Relaxed crystal structures

Cs2Cd3SnAs4 (Cm), relaxed in r2SCAN+rVV10:
{"group": "Cm", "cell": {"a": 19.265, "b": 4.45, "c": 7.721, "beta": 113.53}, "sites": [["Cs", "2a", 0, 0, 0], ["Cs", "2a", 0.4958, 0, 0.5177], ["Cd", "2a", 0.177, 0, 0.839], ["Cd", "2a", 0.2912, 0, 0.6224], ["Cd", "2a", 0.6775, 0, 0.3701], ["Sn", "2a", 0.8032, 0, 0.159], ["As", "2a", 0.1323, 0, 0.4733], ["As", "2a", 0.3503, 0, 0.0267], ["As", "2a", 0.6538, 0, 1.0002], ["As", "2a", 0.8497, 0, 0.5306]]}

CsMoTc2As3 (P21/m), relaxed in r2SCAN+rVV10:
{"group": "P2_1/m", "cell": {"a": 9.625, "b": 4.393, "c": 9.636, "beta": 119.77}, "sites": [["Cs", "2e", 0.6686, 0.25, 0.3338], ["Mo", "2e", 0.1723, 0.25, 0.0275], ["Tc", "2e", 0.9735, 0.25, 0.1444], ["Tc", "2e", 0.8583, 0.25, 0.8295], ["As", "2e", 0.2756, 0.25, 0.3309], ["As", "2e", 0.671, 0.25, 0.9478], ["As", "2e", 0.0512, 0.25, 0.7208]]}

CsCr3As3 (P21/m), relaxed in r2SCAN+rVV10:
{"group": "P2_1/m", "cell": {"a": 9.611, "b": 4.246, "c": 9.679, "beta": 119.73}, "sites": [["Cs", "2e", 0.1825, 0.25, 0.3327], ["Cr", "2e", 0.3265, 0.25, 0.7981], ["Cr", "2e", 0.4807, 0.25, 0.1088], ["Cr", "2e", 0.7029, 0.25, 0.0282], ["As", "2e", 0.167, 0.25, 0.9444], ["As", "2e", 0.5451, 0.25, 0.7362], ["As", "2e", 0.7847, 0.25, 0.3248]]}

CsCr3As3 (P21/m), no spin, relaxed in r2SCAN+rVV10:
{"group": "P2_1/m", "cell": {"a": 9.521, "b": 4.071, "c": 9.537, "beta": 119.22}, "sites": [["Cs", "2e", 0.1727, 0.25, 0.3326], ["Cr", "2e", 0.3518, 0.25, 0.8195], ["Cr", "2e", 0.4814, 0.25, 0.1069], ["Cr", "2e", 0.6752, 0.25, 0.0141], ["As", "2e", 0.1803, 0.25, 0.9539], ["As", "2e", 0.5436, 0.25, 0.7277], ["As", "2e", 0.7733, 0.25, 0.3129]]}

CsMo2FeAs3 (P21/m), relaxed in r2SCAN+rVV10:
{"group": "P2_1/m", "cell": {"a": 9.841, "b": 4.329, "c": 9.531, "beta": 120.81}, "sites": [["Cs", "2e", 0.6629, 0.25, 0.3365], ["Fe", "2e", 0.1887, 0.25, 0.0246], ["Mo", "2e", 0.9712, 0.25, 0.1528], ["Mo", "2e", 0.8611, 0.25, 0.8394], ["As", "2e", 0.2773, 0.25, 0.3163], ["As", "2e", 0.6699, 0.25, 0.951], ["As", "2e", 0.055, 0.25, 0.725]]}

CsWTc2As3 (P21/m), relaxed in r2SCAN+rVV10:
{"group": "P2_1/m", "cell": {"a": 9.633, "b": 4.39, "c": 9.654, "beta": 119.8}, "sites": [["Cs", "2e", 0.67, 0.25, 0.3354], ["W", "2e", 0.1715, 0.25, 0.0275], ["Tc", "2e", 0.9737, 0.25, 0.1448], ["Tc", "2e", 0.8583, 0.25, 0.8292], ["As", "2e", 0.2771, 0.25, 0.3316], ["As", "2e", 0.6701, 0.25, 0.9473], ["As", "2e", 0.0523, 0.25, 0.7208]]}

CsZnGaAs2 (I-4m2), relaxed in r2SCAN+rVV10:
{"group": "I-4m2", "cell": {"a": 4.101, "c": 15.233}, "sites": [["Cs", "2a", 0, 0, 0], ["Zn", "2c", 0, 0.5, 0.25], ["Ga", "2d", 0, 0.5, 0.75], ["As", "4e", 0, 0, 0.3494]]}

Cs2MoTc2As3 (Amm2), relaxed in r2SCAN+rVV10:
{"group": "Amm2", "cell": {"a": 4.444, "b": 10.703, "c": 18.147}, "sites": [["Cs", "2a", 0, 0, 0], ["Cs", "2b", 0.5, 0, 0.2023], ["Cs", "4d", 0, 0.1965, 0.8097], ["Mo", "2a", 0, 0, 0.6234], ["Mo", "2b", 0.5, 0, 0.4565], ["Tc", "4d", 0, 0.1251, 0.4985], ["Tc", "4e", 0.5, 0.1261, 0.5835], ["As", "2a", 0, 0, 0.378], ["As", "2b", 0.5, 0, 0.7033], ["As", "4d", 0, 0.2445, 0.6184], ["As", "4e", 0.5, 0.2444, 0.4632]]}
